Relaxed structures from a DFT study of the aqueous equilibrium [Fe(C6H5O7)(H2O)3] ⇌ [Fe(C6H5O7)(OH)(H2O)2]⁻ + H⁺; ligand, in any protonation state: citrate

They can include metastable forms and fragments. Learned potentials proposed many of the starting structures.

A dissolved species (6 C, 1 Fe, 11 H and 10 O atoms, sextet), relaxed in B3LYP-D4 in a continuum of water:
28
pbc="F F F"
Fe -1.13 -0.246 -0.851
O 0.206 -0.613 0.458
C 1.19 0.406 0.422
C 2.147 0.164 -0.761
C 1.53 -0.022 -2.147
O 0.251 -0.215 -2.262
O 2.276 -0.015 -3.133
C 1.978 0.403 1.743
C 1.124 0.487 2.994
O -0.049 -0.135 2.952
O 1.488 1.053 4.012
C 0.455 1.769 0.209
O -0.712 1.655 -0.339
O 0.98 2.838 0.517
H 2.71 -0.762 -0.553
H 2.886 0.976 -0.826
H 2.53 -0.55 1.807
H 2.714 1.216 1.762
O -1.622 -2.286 -1.106
O -2.533 0.291 -2.345
O -2.813 -0.146 0.467
H -0.182 -0.501 2.021
H -2.557 -2.516 -1.241
H -1.29 -2.895 -0.425
H -2.34 0.037 -3.263
H -3.469 0.078 -2.191
H -3.052 -0.98 0.907
H -2.717 0.511 1.177

A dissolved species (6 C, 1 Fe, 11 H and 10 O atoms, sextet), relaxed in B3LYP-D4 in a continuum of water:
28
pbc="F F F"
Fe 1.294 0.761 0.114
O 0.065 -0.603 -0.362
C -1.26 -0.112 -0.267
C -1.702 -0.096 1.214
C -0.795 0.612 2.22
O 0.4 0.974 1.869
O -1.221 0.803 3.366
C -2.197 -0.992 -1.115
C -2.078 -2.485 -0.867
O -0.864 -2.953 -0.601
O -3.028 -3.247 -0.956
C -1.261 1.349 -0.808
O -0.098 1.916 -0.782
O -2.297 1.894 -1.186
H -2.707 0.342 1.301
H -1.782 -1.139 1.565
H -1.95 -0.844 -2.18
H -3.243 -0.698 -0.972
O 2.807 -0.337 1.103
O 2.444 0.452 -1.649
O 2.438 2.528 0.4
H -0.235 -2.17 -0.51
H 2.539 -0.758 1.937
H 3.272 -1.018 0.587
H 3.406 0.582 -1.6
H 2.307 -0.398 -2.1
H 2.355 3.217 -0.28
H 3.391 2.418 0.559

A dissolved species (6 C, 1 Fe, 11 H and 10 O atoms, sextet), relaxed in B3LYP-D4 in a continuum of water:
28
pbc="F F F"
Fe -1.361 -0.386 0.266
O 0.122 0.145 -0.807
C 1.163 0.618 0.029
C 0.852 2.058 0.482
C -0.508 2.322 1.13
O -1.437 1.418 1.069
O -0.7 3.415 1.675
C 2.494 0.588 -0.742
C 2.835 -0.749 -1.372
O 3.978 -1.162 -1.486
O 1.814 -1.454 -1.849
C 1.22 -0.309 1.286
O 0.114 -0.935 1.525
O 2.233 -0.388 1.98
H 0.895 2.707 -0.408
H 1.63 2.416 1.172
H 3.326 0.899 -0.1
H 2.422 1.312 -1.572
O -3.026 0.113 -0.93
O -2.724 -1.196 1.681
O -1.458 -2.244 -0.779
H 0.96 -0.969 -1.615
H -3.195 1.064 -1.048
H -3.082 -0.289 -1.814
H -2.397 -1.915 2.247
H -3.587 -1.488 1.341
H -1.986 -2.95 -0.371
H -0.595 -2.639 -0.99

A dissolved species (6 C, 1 Fe, 15 H and 12 O atoms, sextet), relaxed in B3LYP-D4 in a continuum of water:
34
pbc="F F F"
Fe -1.674 -0.202 -1.184
O 0.732 -0.944 2.045
C 1.617 0.044 1.519
C 2.224 -0.49 0.191
C 1.154 -1.027 -0.732
O 0.277 -0.158 -1.118
O 1.111 -2.225 -1.056
C 0.784 1.347 1.417
C 1.27 2.443 0.494
O 2.529 2.81 0.595
O 0.513 3.006 -0.293
C 2.797 0.237 2.508
O 2.926 -0.609 3.414
O 3.549 1.24 2.305
H 2.774 0.309 -0.326
H 2.928 -1.298 0.426
H 0.719 1.787 2.426
H -0.234 1.096 1.116
O -1.698 0.077 -3.3
O -3.757 -0.628 -1.214
O -1.771 -1.005 0.806
O -1.972 1.583 -0.834
O -1.472 -2.286 -1.787
H -4.042 -1.357 -1.79
H -1.984 -2.91 -1.249
H -2.251 0.811 -3.617
H -2.383 -0.51 1.376
H -1.173 2.128 -0.656
H 1.203 -1.371 2.788
H -1.961 -0.702 -3.818
H -0.514 -2.489 -1.609
H -0.92 -1.054 1.308
H -4.325 0.129 -1.439
H 3.021 2.217 1.29

A dissolved species (6 C, 1 Fe, 13 H and 11 O atoms, sextet), relaxed in B3LYP-D4 in a continuum of water:
31
pbc="F F F"
Fe -1.271 -0.294 -0.782
O 0.186 0.733 -0.22
C 0.9 0.329 0.92
C 0.792 1.412 2.023
C -0.634 1.894 2.28
O -0.874 3.122 2.225
O -1.509 1.002 2.541
C 2.405 0.178 0.612
C 2.851 -0.991 -0.224
O 4.164 -1.187 -0.132
O 2.15 -1.705 -0.928
C 0.312 -1.027 1.408
O -0.693 -1.465 0.715
O 0.803 -1.625 2.365
H 1.418 2.266 1.73
H 1.198 1.002 2.961
H 2.979 0.148 1.548
H 2.735 1.088 0.082
O -0.182 -1.458 -2.165
O -2.821 0.487 0.385
O -2.845 -1.598 -1.432
O -1.759 1.088 -2.317
H 4.433 -1.924 -0.714
H -0.068 -1.043 -3.035
H 0.725 -1.541 -1.769
H -3.237 1.288 0.028
H -2.425 0.737 1.283
H -3.76 -1.284 -1.348
H -2.773 -2.021 -2.303
H -2.169 0.727 -3.121
H -1.031 1.658 -2.617

A dissolved species (6 C, 1 Fe, 11 H and 10 O atoms, sextet), relaxed in B3LYP-D4 in a continuum of water:
28
pbc="F F F"
Fe -0.578 1.294 -0.215
O 0.09 -0.436 -0.655
C 0.792 -0.962 0.458
C 2.198 -0.334 0.531
C 2.295 1.192 0.522
O 1.252 1.902 0.218
O 3.385 1.716 0.778
C 0.909 -2.489 0.313
C -0.407 -3.209 0.084
O -0.63 -4.336 0.495
O -1.316 -2.564 -0.639
C -0.003 -0.578 1.748
O -0.774 0.451 1.601
O 0.138 -1.201 2.799
H 2.765 -0.679 -0.349
H 2.734 -0.702 1.418
H 1.536 -2.7 -0.57
H 1.405 -2.929 1.186
O -1.253 3.206 0.399
O -0.54 1.957 -2.223
O -2.657 0.883 -0.527
H -0.961 -1.644 -0.85
H -0.633 3.949 0.305
H -2.112 3.518 0.07
H -0.515 1.265 -2.905
H -1.229 2.585 -2.499
H -2.974 0.104 -0.04
H -2.918 0.742 -1.453

A dissolved species (6 C, 1 Fe, 13 H and 11 O atoms, sextet), relaxed in B3LYP-D4 in a continuum of water:
31
pbc="F F F"
Fe 0.873 1.077 -0.875
O 0.624 -0.399 0.198
C -0.525 -0.888 0.833
C -1.813 -0.156 0.344
C -1.855 0.083 -1.157
O -0.934 0.872 -1.635
O -2.734 -0.408 -1.87
C -0.559 -2.405 0.512
C -1.804 -3.205 0.861
O -2.369 -3.913 0.035
O -2.239 -3.146 2.104
C -0.386 -0.556 2.356
O 0.134 0.547 2.657
O -0.828 -1.384 3.202
H -1.85 0.836 0.818
H -2.705 -0.714 0.656
H 0.294 -2.882 1.022
H -0.403 -2.511 -0.568
O 2.96 1.178 -0.378
O 1.64 0.154 -2.63
O 0.428 2.325 0.751
O 1.095 2.937 -1.931
H -1.669 -2.47 2.639
H 3.156 0.996 0.557
H 3.404 2.017 -0.585
H 1.073 0.234 -3.416
H 2.535 0.404 -2.914
H 1.083 3.008 0.966
H 0.355 1.706 1.549
H 1.702 2.937 -2.69
H 1.317 3.725 -1.409

A dissolved species (6 C, 1 Fe, 11 H and 10 O atoms, sextet), relaxed in B3LYP-D4 in a continuum of water:
28
pbc="F F F"
Fe -1.233 0.803 -1.127
O 0.406 -0.524 -0.761
C 0.336 -0.94 0.621
C -0.727 -2.04 0.726
C -2.139 -1.735 0.227
O -2.334 -0.714 -0.545
O -3.053 -2.504 0.54
C 1.694 -1.494 1.065
C 2.822 -0.515 0.872
O 2.831 0.331 -0.015
O 3.822 -0.671 1.726
C -0.085 0.294 1.475
O 0.181 0.325 2.68
O -0.728 1.2 0.836
H -0.378 -2.907 0.14
H -0.801 -2.372 1.771
H 1.647 -1.821 2.111
H 1.936 -2.38 0.453
O 0.252 2.342 -1.476
O -1.421 0.61 -2.961
O -2.778 2.213 -0.854
H -2.688 2.804 -0.086
H 0.468 2.866 -0.687
H -0.912 1.159 -3.576
H 1.265 -0.049 -0.873
H -2.983 2.783 -1.614
H 0.056 2.98 -2.182
H 4.543 -0.044 1.516

A dissolved species (6 C, 1 Fe, 13 H and 11 O atoms, sextet), relaxed in B3LYP-D4 in a continuum of water:
31
pbc="F F F"
Fe -1.054 1.075 0.482
O 0.585 0.15 0.556
C 0.673 -1.046 -0.163
C 0.553 -2.279 0.805
C -0.775 -3.016 0.89
O -0.843 -4.211 0.606
O -1.855 -2.389 1.301
C 2.041 -1.132 -0.856
C 2.343 -0.011 -1.815
O 1.537 0.791 -2.262
O 3.623 0.004 -2.18
C -0.48 -1.091 -1.211
O -1.399 -0.202 -1.038
O -0.5 -1.954 -2.092
H 1.299 -3.035 0.536
H 0.798 -1.902 1.809
H 2.125 -2.069 -1.429
H 2.835 -1.161 -0.094
O -0.404 2.542 1.902
O -2.051 0.051 1.804
O -2.853 2.196 0.087
O -0.315 2.432 -1.061
H 3.775 0.719 -2.828
H -0.841 3.409 1.846
H 0.551 2.728 1.896
H -1.818 0.259 2.721
H -1.818 -1.365 1.536
H -3.469 2.3 0.83
H -2.769 3.071 -0.326
H 0.376 1.911 -1.53
H 0.133 3.224 -0.721

A dissolved species with 12 outer waters (6 C, 1 Fe, 35 H and 22 O atoms, sextet), relaxed in B3LYP-D4 in a continuum of water:
64
pbc="F F F"
Fe 0.066 -0.76 -0.012
O 1.564 -1.09 1.198
C 2.552 -0.089 1.041
C 3.401 -0.369 -0.216
C 2.645 -0.566 -1.525
O 1.371 -0.75 -1.505
O 3.281 -0.575 -2.594
C 3.456 -0.065 2.285
C 2.714 0.049 3.601
O 1.53 -0.535 3.671
O 3.186 0.616 4.579
C 1.813 1.273 0.862
O 0.603 1.153 0.435
O 2.37 2.351 1.093
H 3.961 -1.303 -0.04
H 4.145 0.427 -0.362
H 4.007 -1.02 2.323
H 4.194 0.743 2.223
O -0.398 -2.795 -0.275
O -1.339 -0.252 -1.367
O -1.393 -0.672 1.495
H 1.309 -0.913 2.756
H -1.343 -2.975 -0.059
H 0.191 -3.367 0.293
H -1.164 -0.017 -2.32
H -2.312 -0.171 -1.153
H -2.081 -1.362 1.337
H -1.89 0.191 1.521
O -2.859 1.582 1.343
H -2.321 2.274 0.88
H -3.236 2.003 2.13
O 1.257 -1.258 -4.492
H 2 -0.984 -3.908
H 0.868 -2.031 -4.021
O 1.514 -3.807 1.282
H 1.793 -2.861 1.317
H 2.211 -4.263 0.785
O -0.806 0.412 -3.889
H -1.514 0.158 -4.501
H -0.02 -0.142 -4.152
O -1.935 2.84 -2.815
H -1.629 2.96 -1.885
H -1.388 2.114 -3.175
O -3.89 -0.031 -0.68
H -4.203 0.554 -1.417
H -3.725 0.573 0.078
O -1.171 3.096 -0.16
H -0.511 2.373 -0.027
H -0.677 3.874 0.182
O 0.856 4.709 0.89
H 1.395 3.888 0.984
H 0.753 5.044 1.794
O -4.398 1.642 -2.765
H -5.075 2.324 -2.639
H -3.534 2.13 -2.784
O -3.071 -2.523 0.378
H -3.54 -1.811 -0.109
H -3.756 -3.09 0.762
O 0.126 -3.379 -3.043
H -0.074 -3.152 -2.111
H -0.709 -3.713 -3.402
O 1.724 0.611 6.972
H 2.205 0.59 6.114
H 0.9 0.133 6.796

A dissolved species with 12 outer waters (6 C, 1 Fe, 35 H and 22 O atoms, sextet), relaxed in B3LYP-D4 in a continuum of water:
64
pbc="F F F"
Fe -0.47 0.299 -0.233
O 1.073 -1.114 -0.239
C 1.229 -1.719 1.045
C 0.118 -2.762 1.279
C -1.324 -2.332 1.028
O -1.582 -1.184 0.517
O -2.231 -3.136 1.314
C 2.59 -2.404 1.139
C 3.779 -1.508 0.914
O 3.771 -0.289 0.934
O 4.895 -2.205 0.707
C 1.074 -0.551 2.053
O 1.526 -0.637 3.208
O 0.426 0.453 1.616
H 0.304 -3.617 0.608
H 0.181 -3.153 2.305
H 2.711 -2.861 2.134
H 2.636 -3.232 0.416
O 0.932 1.614 -1.074
O -1.286 0.073 -1.939
O -1.66 1.795 0.492
H -1.293 2.331 1.253
H 1.595 1.976 -0.427
H -1.053 0.713 -2.629
H 1.21 -1.746 -1.033
H -2.078 2.43 -0.154
H 0.511 2.376 -1.573
H 5.651 -1.596 0.602
O 2.77 2.301 0.771
H 3.494 2.883 0.494
H 3.163 1.404 0.832
O 1.789 2.425 3.417
H 2.198 2.466 2.524
H 1.668 1.467 3.562
O -0.747 3.215 2.569
H 0.151 2.948 2.89
H -0.679 4.164 2.386
O 1.468 -2.407 -2.402
H 1.779 -1.568 -2.819
H 0.536 -2.518 -2.715
O -3.993 -0.421 -1.861
H -4.18 -1.007 -1.092
H -3.018 -0.266 -1.855
O -4.954 2.083 -2.018
H -4.657 1.133 -1.949
H -5.226 2.198 -2.941
O -1.2 -2.45 -2.925
H -1.285 -1.515 -2.6
H -1.497 -2.427 -3.847
O 1.962 -2.924 4.712
H 1.848 -2.129 4.141
H 2.782 -2.76 5.199
O -2.776 3.451 -1.276
H -3.07 4.291 -0.893
H -3.601 2.992 -1.604
O -4.598 -2.115 0.283
H -5.136 -2.873 0.009
H -3.774 -2.508 0.664
O -0.329 3.433 -2.516
H -1.234 3.51 -2.128
H 0.026 4.334 -2.53
O 2.172 0.156 -3.17
H 3.12 0.352 -3.155
H 1.794 0.666 -2.42

A dissolved species (6 C, 1 Fe, 10 H and 10 O atoms, charge -1, sextet), relaxed in B3LYP-D4 in a continuum of water:
27
pbc="F F F"
Fe 0.679 -0.774 -1.459
O -0.429 -0.453 0.328
C -0.455 0.964 0.566
C -1.554 1.574 -0.311
C -1.515 1.281 -1.811
O -0.708 0.378 -2.27
O -2.289 1.901 -2.551
C -0.732 1.205 2.057
C 0.205 0.426 2.991
O 0.503 0.916 4.1
O 0.6 -0.721 2.578
C 0.928 1.553 0.157
O 1.612 0.832 -0.666
O 1.294 2.648 0.588
H -2.525 1.197 0.049
H -1.571 2.666 -0.18
H -0.685 2.277 2.282
H -1.758 0.864 2.274
O -0.553 -2.514 -1.615
O 2.013 -1.966 -0.207
O 1.677 -1.137 -2.984
H -1.001 -2.781 -0.795
H 1.809 -2.916 -0.191
H 2.525 -1.597 -2.885
H 0.008 -0.822 1.185
H -0.116 -3.312 -1.956
H 2.037 -1.69 0.726

A dissolved species (6 C, 1 Fe, 8 H and 9 O atoms, charge -1, sextet), relaxed in B3LYP-D4 in a continuum of water:
24
pbc="F F F"
Fe -1.54 0.676 0.944
O -0.147 0.666 -0.376
C 0.58 -0.545 -0.246
C 1.491 -0.49 0.999
C 0.852 -0.229 2.366
O -0.339 0.291 2.438
O 1.507 -0.483 3.382
C 1.445 -0.758 -1.501
C 0.685 -0.676 -2.811
O 0.994 -1.322 -3.802
O -0.329 0.178 -2.851
C -0.448 -1.702 -0.062
O -1.579 -1.316 0.421
O -0.159 -2.871 -0.334
H 2.079 -1.415 1.077
H 2.21 0.332 0.845
H 2.204 0.042 -1.532
H 1.973 -1.717 -1.458
O -1.275 2.802 1.184
O -3.373 0.877 1.139
H -0.439 0.577 -1.922
H -0.451 3.17 0.825
H -1.993 3.362 0.843
H -3.949 0.55 0.431

A dissolved species (6 C, 1 Fe, 10 H and 10 O atoms, charge -1, sextet), relaxed in B3LYP-D4 in a continuum of water:
27
pbc="F F F"
Fe 0.682 -0.855 -1.414
O -0.408 -0.459 0.376
C -0.375 0.962 0.591
C -1.459 1.6 -0.284
C -1.449 1.275 -1.777
O -0.681 0.336 -2.227
O -2.21 1.909 -2.521
C -0.626 1.239 2.081
C 0.292 0.442 3.019
O 0.638 -0.726 2.622
O 0.623 0.942 4.114
C 1.025 1.49 0.158
O 1.674 0.729 -0.656
O 1.435 2.579 0.565
H -2.441 1.27 0.094
H -1.43 2.694 -0.175
H -0.537 2.312 2.286
H -1.662 0.941 2.315
O -0.619 -2.548 -1.523
O 1.989 -2.067 -0.184
O 1.662 -1.296 -2.934
H -0.226 -3.364 -1.875
H 1.758 -3.01 -0.146
H 1.317 -0.993 -3.788
H 0.028 -0.831 1.231
H -1.052 -2.795 -0.689
H 2.053 -1.775 0.742

A dissolved species (6 C, 1 Fe, 8 H and 9 O atoms, charge -1, sextet), relaxed in B3LYP-D4 in a continuum of water:
24
pbc="F F F"
Fe -1.79 1.102 0.5
O -1.029 0.086 -0.91
C 0.284 -0.278 -0.576
C 0.259 -1.452 0.435
C -0.616 -1.323 1.684
O -1.501 -0.377 1.772
O -0.473 -2.159 2.584
C 1.004 -0.698 -1.882
C 2.333 -1.428 -1.788
O 2.549 -2.457 -2.416
O 3.282 -0.898 -1.037
C 0.95 0.967 0.082
O 0.136 1.827 0.561
O 2.191 1.08 0.144
H 1.274 -1.701 0.775
H -0.121 -2.337 -0.103
H 1.169 0.203 -2.496
H 0.315 -1.353 -2.428
O -2.136 2.421 2.186
O -3.458 1.606 -0.156
H -3.665 1.335 -1.063
H -2.541 3.275 1.963
H -1.351 2.633 2.718
H 2.937 -0.071 -0.548

A dissolved species (6 C, 1 Fe, 10 H and 10 O atoms, charge -1, sextet), relaxed in B3LYP-D4 in a continuum of water:
27
pbc="F F F"
Fe -0.736 -0.803 1.032
O -0.209 -0.451 -0.798
C 0.807 0.533 -0.842
C 0.194 1.939 -0.709
C -0.674 2.215 0.521
O -1.093 1.236 1.239
O -0.971 3.399 0.766
C 1.561 0.423 -2.181
C 2.07 -0.969 -2.504
O 3.089 -1.174 -3.148
O 1.32 -1.978 -2.083
C 1.772 0.288 0.361
O 1.258 -0.398 1.322
O 2.916 0.754 0.365
H 0.984 2.704 -0.747
H -0.452 2.107 -1.588
H 2.4 1.127 -2.222
H 0.859 0.691 -2.989
O -0.757 -2.683 1.074
O -2.883 -0.781 0.674
O -0.998 -0.703 3.197
H -1.365 -3.131 1.681
H -3.384 -1.531 1.035
H -1.559 -1.394 3.586
H 0.551 -1.584 -1.536
H -1.376 0.143 3.49
H -3.323 0.02 1.003

A dissolved species (6 C, 1 Fe, 10 H and 10 O atoms, charge -1, sextet), relaxed in B3LYP-D4 in a continuum of water:
27
pbc="F F F"
Fe -1.043 0.433 -0.833
O 0.599 -0.401 -0.6
C 0.792 -0.74 0.752
C 0.098 -2.1 0.985
C -1.363 -2.213 0.515
O -1.91 -1.272 -0.19
O -1.988 -3.24 0.82
C 2.29 -0.758 1.036
C 2.994 0.586 0.764
O 4.247 0.593 0.902
O 2.309 1.602 0.437
C 0.087 0.303 1.672
O -0.838 0.997 1.096
O 0.369 0.388 2.871
H 0.657 -2.87 0.428
H 0.13 -2.388 2.046
H 2.488 -1.043 2.08
H 2.765 -1.525 0.404
O 0.209 2.152 -1.318
O -2.849 1.575 -0.832
O -1.376 0.094 -2.881
H 0.978 1.994 -0.706
H -0.148 3.025 -1.087
H -2.947 2.211 -0.104
H -3.077 2.056 -1.645
H -1.247 0.847 -3.484
H -2.227 -0.307 -3.128

A dissolved species (6 C, 1 Fe, 12 H and 11 O atoms, charge -1, sextet), relaxed in B3LYP-D4 in a continuum of water:
30
pbc="F F F"
Fe -0.917 0.277 1.334
O -0.089 0.463 -0.409
C 0.502 -0.568 -1.145
C -0.379 -1.838 -1.168
C -0.611 -2.476 0.195
O -0.897 -1.698 1.191
O -0.561 -3.707 0.321
C 1.925 -0.898 -0.626
C 2.78 0.364 -0.488
O 3.379 0.793 -1.503
O 2.823 0.93 0.654
C 0.599 -0.056 -2.606
O 1.036 -0.7 -3.542
O 0.131 1.173 -2.745
H 0.057 -2.59 -1.836
H -1.37 -1.562 -1.566
H 2.406 -1.596 -1.324
H 1.827 -1.391 0.35
O -0.882 2.486 1.244
O -2.841 0.369 0.258
O -1.881 0.379 2.961
O 0.951 0.343 2.292
H -1.943 1.235 3.409
H -1.745 2.914 1.364
H 1.001 0.94 3.054
H -2.768 0.788 -0.616
H -0.16 1.413 -1.816
H 1.729 0.577 1.663
H -3.537 0.857 0.728
H -0.565 2.779 0.373

A dissolved species (6 C, 1 Fe, 14 H and 12 O atoms, charge -1, sextet), relaxed in B3LYP-D4 in a continuum of water:
33
pbc="F F F"
Fe -2.011 0.381 0.593
O 3.011 -1.721 -1.795
C 1.997 -0.913 -1.209
C 0.932 -0.616 -2.311
C -0.225 0.264 -1.867
O -1.066 -0.28 -1.059
O -0.332 1.439 -2.273
C 1.359 -1.683 -0.033
C 1.972 -1.437 1.326
O 3.184 -1.435 1.52
O 1.139 -1.254 2.334
C 2.649 0.437 -0.788
O 3.787 0.671 -1.257
O 1.988 1.214 -0.047
H 0.525 -1.587 -2.634
H 1.443 -0.145 -3.161
H 0.288 -1.485 0.014
H 1.477 -2.757 -0.246
O -0.269 1.518 1.184
O -2.89 1.661 2.138
O -3.701 -0.366 0.254
O -1.336 -0.967 1.808
O -2.372 2.149 -0.672
H -4.254 0.102 -0.391
H -3.676 1.258 2.542
H -0.053 1.349 2.114
H 0.139 -1.181 2.068
H -2.236 2.988 -0.204
H 3.751 -1.102 -1.965
H -1.648 2.089 -1.354
H 0.575 1.31 0.677
H -2.304 1.89 2.878
H -1.845 -1.792 1.815

A dissolved species (6 C, 1 Fe, 6 H and 8 O atoms, charge -1, sextet), relaxed in B3LYP-D4 in a continuum of water:
21
pbc="F F F"
Fe -1.809 -0.868 -1.003
O -0.274 -1.055 0.072
C 0.267 0.257 0.212
C -0.567 1.069 1.226
C -2.077 1.194 1.007
O -2.683 0.383 0.181
O -2.702 2.038 1.651
C 1.718 0.155 0.709
C 2.621 -0.737 -0.12
O 3.813 -0.522 -0.27
O 2.061 -1.817 -0.655
C 0.197 0.955 -1.187
O -0.719 0.47 -1.974
O 0.931 1.893 -1.478
H -0.157 2.085 1.32
H -0.45 0.587 2.21
H 2.175 1.149 0.781
H 1.699 -0.279 1.723
O -2.769 -2.153 -1.872
H 1.075 -1.8 -0.453
H -2.353 -3.004 -2.081

A dissolved species (6 C, 1 Fe, 8 H and 9 O atoms, charge -1, sextet), relaxed in B3LYP-D4 in a continuum of water:
24
pbc="F F F"
Fe -1.058 -0.244 2.464
O -0.803 -0.175 -2.383
C -0.285 0.172 -1.11
C 0.131 -1.158 -0.438
C 1.12 -1.039 0.714
O 2.342 -1 0.471
O 0.676 -0.987 1.921
C 0.877 1.194 -1.28
C 1.918 0.758 -2.298
O 1.973 1.249 -3.416
O 2.786 -0.179 -1.948
C -1.406 0.905 -0.321
O -1.304 0.953 0.963
O -2.307 1.446 -0.961
H 0.61 -1.769 -1.215
H -0.774 -1.688 -0.109
H 0.45 2.135 -1.648
H 1.356 1.392 -0.31
O -2.358 -1.545 2.468
O -0.798 0.723 4.007
H -1.509 0.467 -2.584
H 2.655 -0.522 -1.004
H -2.869 -1.692 3.28
H -1.423 0.603 4.74

A dissolved species (6 C, 1 Fe, 12 H and 11 O atoms, charge -1, sextet), relaxed in B3LYP-D4 in a continuum of water:
30
pbc="F F F"
Fe -0.359 2.277 -1.557
O -0.665 -2.663 0.4
C -0.134 -1.765 1.348
C -1.105 -0.566 1.587
C -1.426 0.225 0.329
O -0.621 1.21 0.078
O -2.387 -0.08 -0.389
C 1.307 -1.335 0.96
C 1.48 -0.846 -0.477
O 0.758 -1.376 -1.379
O 2.349 0.037 -0.7
C -0.046 -2.529 2.681
O 0.437 -1.778 3.669
O -0.375 -3.688 2.825
H -0.663 0.107 2.332
H -2.045 -0.974 1.983
H 1.672 -0.566 1.651
H 1.968 -2.213 1.064
O 1.54 1.874 -2.356
O -1.773 2.958 -2.573
O -0.748 0.405 -2.673
O 0.235 3.816 -0.652
H 0.073 4.667 -1.088
H -0.116 -0.288 -2.339
H -1.993 3.885 -2.388
H 1.941 1.117 -1.815
H -0.315 -2.357 -0.474
H 2.138 2.629 -2.233
H 0.48 -2.302 4.492
H -1.606 0.118 -2.307

A dissolved species (6 C, 1 Fe, 10 H and 10 O atoms, charge -1, sextet), relaxed in B3LYP-D4 in a continuum of water:
27
pbc="F F F"
Fe 1.769 -2.265 0.775
O -1.145 1.276 -1.669
C -1.084 1.605 -0.278
C -1.892 0.565 0.54
C -1.723 -0.899 0.181
O -1.851 -1.795 1.004
O -1.498 -1.195 -1.091
C 0.395 1.737 0.146
C 1.203 0.489 -0.129
O 1.107 -0.446 0.767
O 1.877 0.375 -1.166
C -1.786 2.991 -0.094
O -1.751 3.517 1.04
O -2.349 3.44 -1.128
H -2.967 0.762 0.379
H -1.699 0.68 1.612
H 0.431 1.959 1.22
H 0.839 2.571 -0.415
O 2.483 -2.16 -1.144
O 3.169 -2.643 1.906
O 0.429 -3.501 0.942
H 2.396 -1.176 -1.352
H 3.866 -1.974 1.999
H -0.473 -3.121 0.885
H -1.751 1.955 -2.048
H 3.414 -2.407 -1.273
H -1.41 -0.343 -1.609

A dissolved species (6 C, 1 Fe, 8 H and 9 O atoms, charge -1, sextet), relaxed in B3LYP-D4 in a continuum of water:
24
pbc="F F F"
Fe -1.538 -0.753 0.685
O 0.131 -0.982 -0.259
C 0.734 0.291 -0.397
C 2.231 0.118 -0.717
C 2.983 -0.779 0.247
O 2.303 -1.8 0.752
O 4.161 -0.617 0.527
C 0.051 1.076 -1.535
C -1.474 1.196 -1.522
O -2.182 0.444 -0.734
O -2.006 1.995 -2.302
C 0.545 1.056 0.953
O -0.417 0.599 1.686
O 1.251 2.021 1.248
H 2.738 1.089 -0.77
H 2.313 -0.357 -1.71
H 0.468 2.091 -1.602
H 0.298 0.57 -2.483
O -3.076 -0.138 2.067
O -2.107 -2.509 0.902
H 1.341 -1.726 0.431
H -3.958 -0.514 1.913
H -3.206 0.82 2.161
H -1.583 -3.193 0.459

A dissolved species (6 C, 1 Fe, 8 H and 9 O atoms, charge -1, sextet), relaxed in B3LYP-D4 in a continuum of water:
24
pbc="F F F"
Fe 1.736 1.093 0.006
O 0.088 0.681 0.823
C -0.578 -0.52 0.533
C 0.306 -1.748 0.846
C 1.619 -1.858 0.075
O 2.276 -0.769 -0.197
O 2.055 -2.972 -0.23
C -1.072 -0.565 -0.941
C -1.907 0.648 -1.311
O -3.12 0.671 -1.136
O -1.297 1.699 -1.825
C -1.807 -0.585 1.476
O -1.925 0.472 2.262
O -2.593 -1.512 1.509
H -0.264 -2.672 0.688
H 0.58 -1.704 1.914
H -0.2 -0.637 -1.604
H -1.69 -1.461 -1.081
O 2.814 2.115 1.097
O 1.281 1.69 -1.73
H 3.463 2.706 0.685
H -0.275 1.651 -1.846
H 1.665 2.523 -2.046
H -1.154 1.055 2.033

A dissolved species (6 C, 1 Fe, 10 H and 10 O atoms, charge -1, sextet), relaxed in B3LYP-D4 in a continuum of water:
27
pbc="F F F"
Fe 0.725 1.656 0.659
O 0.305 -0.171 0.737
C 0.048 -0.989 -0.391
C -0.773 -2.21 0.095
C -2.027 -1.883 0.883
O -1.948 -0.864 1.731
O -3.054 -2.54 0.801
C -0.748 -0.22 -1.477
C -0.051 0.992 -2.086
O -0.025 1.148 -3.312
O 0.476 1.862 -1.274
C 1.373 -1.531 -1.032
O 2.478 -1.027 -0.668
O 1.249 -2.431 -1.889
H -1.053 -2.851 -0.748
H -0.138 -2.805 0.773
H -1.685 0.144 -1.022
H -1.017 -0.909 -2.286
O 2.759 1.325 0.271
O -1.271 2.479 0.826
O 1.061 2.595 2.239
H -1.663 2.425 1.713
H 1.925 2.455 2.654
H 3.317 1.316 1.066
H -1.928 2.095 0.222
H 2.721 0.363 -0.077
H -1.056 -0.422 1.592

A dissolved species (6 C, 1 Fe, 12 H and 11 O atoms, charge -1, sextet), relaxed in B3LYP-D4 in a continuum of water:
30
pbc="F F F"
Fe -2.221 0.353 0.554
O 2.947 -1.393 -1.333
C 1.787 -0.706 -0.883
C 0.805 -0.597 -2.094
C -0.445 0.221 -1.829
O -1.331 -0.325 -1.051
O -0.587 1.349 -2.327
C 1.137 -1.52 0.252
C 1.578 -1.181 1.656
O 2.748 -0.98 1.96
O 0.637 -1.149 2.585
C 2.22 0.735 -0.47
O 1.409 1.451 0.181
O 3.351 1.099 -0.862
H 0.508 -1.622 -2.364
H 1.35 -0.148 -2.934
H 0.05 -1.469 0.185
H 1.407 -2.575 0.085
O -0.788 1.512 1.488
O -4.036 0.414 0.932
O -1.768 -1.142 1.672
O -2.484 2.187 -0.654
H -4.547 1.071 0.433
H -0.58 1.163 2.37
H -2.434 -1.396 2.329
H -2.27 3.009 -0.184
H 3.61 -0.688 -1.483
H -1.813 2.095 -1.384
H 0.08 1.435 0.959
H -0.321 -1.204 2.211

A dissolved species (6 C, 1 Fe, 10 H and 10 O atoms, charge -1, sextet), relaxed in B3LYP-D4 in a continuum of water:
27
pbc="F F F"
Fe -1.234 0.889 -0.931
O 0.555 0.423 0.121
C 0.621 -1.009 0.233
C 1.164 -1.567 -1.087
C 0.456 -1.16 -2.379
O -0.429 -0.215 -2.359
O 0.774 -1.734 -3.428
C 1.541 -1.365 1.41
C 1.17 -0.65 2.717
O 0.683 0.53 2.603
O 1.386 -1.22 3.805
C -0.82 -1.546 0.476
O -1.772 -0.758 0.106
O -0.997 -2.665 0.962
H 2.21 -1.233 -1.194
H 1.187 -2.665 -1.045
H 2.566 -1.052 1.151
H 1.555 -2.451 1.564
O -2.801 1.377 -1.801
O -0.132 2.621 -1.528
O -1.796 1.998 0.866
H 0.575 0.731 1.104
H -3.485 1.848 -1.301
H 0.638 2.846 -0.978
H -0.647 3.439 -1.62
H -1.408 1.649 1.687
H -1.559 2.941 0.847
